Relaxed surfaces of Ga3AsS3 (Cm)

Miller indices refer to the conventional cell with roughly a = 7.5 Å, b = 7.5 Å, c = 6.5 Å, beta = 125.4°. A slab's termination, or an adsorbate's site, needn't be the most stable one. Unless it was free, the lattice is the bulk crystal's, which may come from another functional.

A (11-1) slab (3 As, 9 Ga and 9 S atoms), relaxed in r2SCAN+rVV10 with the first 7 atoms held:
21
Lattice="5.3122 0 0 -2.6066 5.9901 0 0 0 26.9068" pbc="T T F"
S 1.366 3 11.689
Ga 0.117 1.105 12.285
As -0.988 5.253 12.541
Ga 2.828 3.608 13.403
S 4.094 1.768 14.075
Ga 0.108 5.921 14.558
S 1.488 4.155 15.217
S 1.202 5.486 7.002
As 1.518 1.762 7.751
Ga 0.299 3.772 8.037
Ga -0.037 0.12 8.58
S -1.424 4.26 9.412
Ga 2.628 2.334 9.829
S 4.03 0.629 10.494
S 1.48 0.553 16.422
Ga 2.916 4.707 16.991
As -1.039 2.76 17.237
Ga 2.85 1.113 18.265
S 1.603 5.279 18.845
Ga 0.489 3.251 18.923
S 1.572 1.684 20.024

A (010) slab (4 As, 12 Ga and 12 S atoms), relaxed in r2SCAN+rVV10 with the first 10 atoms held:
28
Lattice="6.4236 0 0 -2.2504 6.1755 0 0 0 29.1249" pbc="T T F"
As 1.779 0.654 12.67
Ga 2.09 3.019 12.67
S 4.253 3.863 12.67
Ga 3.2 0.043 14.493
S 5.406 0.789 14.541
Ga -1.137 3.131 14.632
S 1.069 3.877 14.584
S 2.166 0.775 16.455
As 3.866 3.742 16.455
Ga 4.177 6.106 16.455
S -0.338 1.096 6.629
Ga -1.561 5.885 8.004
Ga 4.662 1.745 8.198
S 2.795 0.284 8.581
As 3.851 3.921 8.888
S 5.431 0.956 10.397
Ga -1.126 3.278 10.719
Ga 3.282 0.075 10.843
S 1.096 3.89 10.791
S 5.433 0.802 18.334
Ga -1.055 3.163 18.282
Ga 3.211 0.19 18.406
S 1.094 4.043 18.728
As 1.764 0.833 20.237
S 4.881 3.372 20.544
Ga 0.325 4.833 20.927
Ga 2.776 2.797 21.121
S 1.749 4.184 22.495

A (11-2) slab (4 As, 12 Ga and 12 S atoms), relaxed in r2SCAN+rVV10 with the first 10 atoms held:
28
Lattice="5.3122 0 0 2.6222 9.6587 0 0 0 25.5958" pbc="T T F"
S 1.366 1.156 10.98
S 1.404 4.873 11.696
Ga 5.337 6.736 11.983
S 6.716 8.574 12.46
Ga 2.828 0.85 12.772
As 4.324 2.706 12.824
Ga 2.822 4.438 13.501
S 4.072 6.383 13.907
S 1.488 0.44 14.623
Ga 5.421 2.304 14.91
As 0.728 1.199 7.394
S 6.549 5.298 7.959
Ga 5.549 3.391 8.27
S 7.055 9.614 8.544
Ga 2.598 1.327 9.064
S 3.747 3.277 9.571
Ga 2.62 5.355 9.771
As 4.244 7.15 9.833
Ga 2.769 8.867 10.616
S 1.504 4.121 15.406
As 6.948 7.93 15.659
Ga 5.508 6.011 15.799
Ga 3.012 0.096 16.442
S 4.183 2.026 16.82
Ga 3.212 7.623 17.364
S 4.196 5.653 17.584
S 4.285 9.414 18.27
Ga 0.849 2.233 18.453

A (20-1) slab (4 As, 12 Ga and 12 S atoms), relaxed in r2SCAN+rVV10 with the first 11 atoms held:
28
Lattice="6.5326 0 0 -2.145 6.1704 0 0 0 27.3303" pbc="T T F"
Ga 3.241 0.103 11.022
Ga 5.354 3.075 11.022
S -1.074 5.409 11.018
Ga 2.155 3.113 12.802
S -0.038 2.324 12.909
S 2.18 5.443 12.909
As -1.347 5.603 14.421
Ga 3.086 0.042 14.747
S 3.191 2.376 14.744
Ga 5.361 3.241 14.747
Ga 6.419 0.081 16.528
S 3.819 1.929 6.407
As -1.195 5.495 6.925
Ga 3.092 0.228 7.619
Ga 5.188 3.175 7.619
S 0.086 2.318 9.149
S 2.226 5.328 9.149
Ga -2.115 6.149 9.092
As 3.081 2.454 10.621
S -0.078 2.408 16.553
S 2.088 5.453 16.553
As 3 2.512 18.08
S -1.235 5.524 18.446
Ga 3.099 0.181 18.532
Ga 5.234 3.184 18.532
Ga 1.675 3.454 19.796
S -0.207 2.438 20.308
S 2.017 5.565 20.308

A (20-1) slab (4 As, 12 Ga and 12 S atoms), relaxed in r2SCAN+rVV10 with the first 11 atoms held:
28
Lattice="6.5326 0 0 -2.145 6.1704 0 0 0 27.3303" pbc="T T F"
Ga 3.241 0.103 11.022
Ga 5.354 3.075 11.022
S -1.074 5.409 11.018
Ga 2.155 3.113 12.802
S -0.038 2.324 12.909
S 2.18 5.443 12.909
As -1.347 5.603 14.421
Ga 3.086 0.042 14.747
S 3.191 2.376 14.744
Ga 5.361 3.241 14.747
Ga 6.419 0.081 16.528
S 3.743 1.984 6.467
As -1.199 5.498 6.917
Ga 3.065 0.244 7.647
Ga 5.163 3.196 7.647
Ga -2.115 6.149 9.088
S 0.082 2.32 9.151
S 2.224 5.331 9.151
As 3.08 2.455 10.629
S -0.079 2.409 16.558
S 2.087 5.454 16.558
As 2.999 2.513 18.101
S -1.236 5.524 18.449
Ga 3.099 0.175 18.526
Ga 5.24 3.185 18.526
Ga 1.668 3.459 19.812
S -0.211 2.433 20.308
S 2.02 5.571 20.308
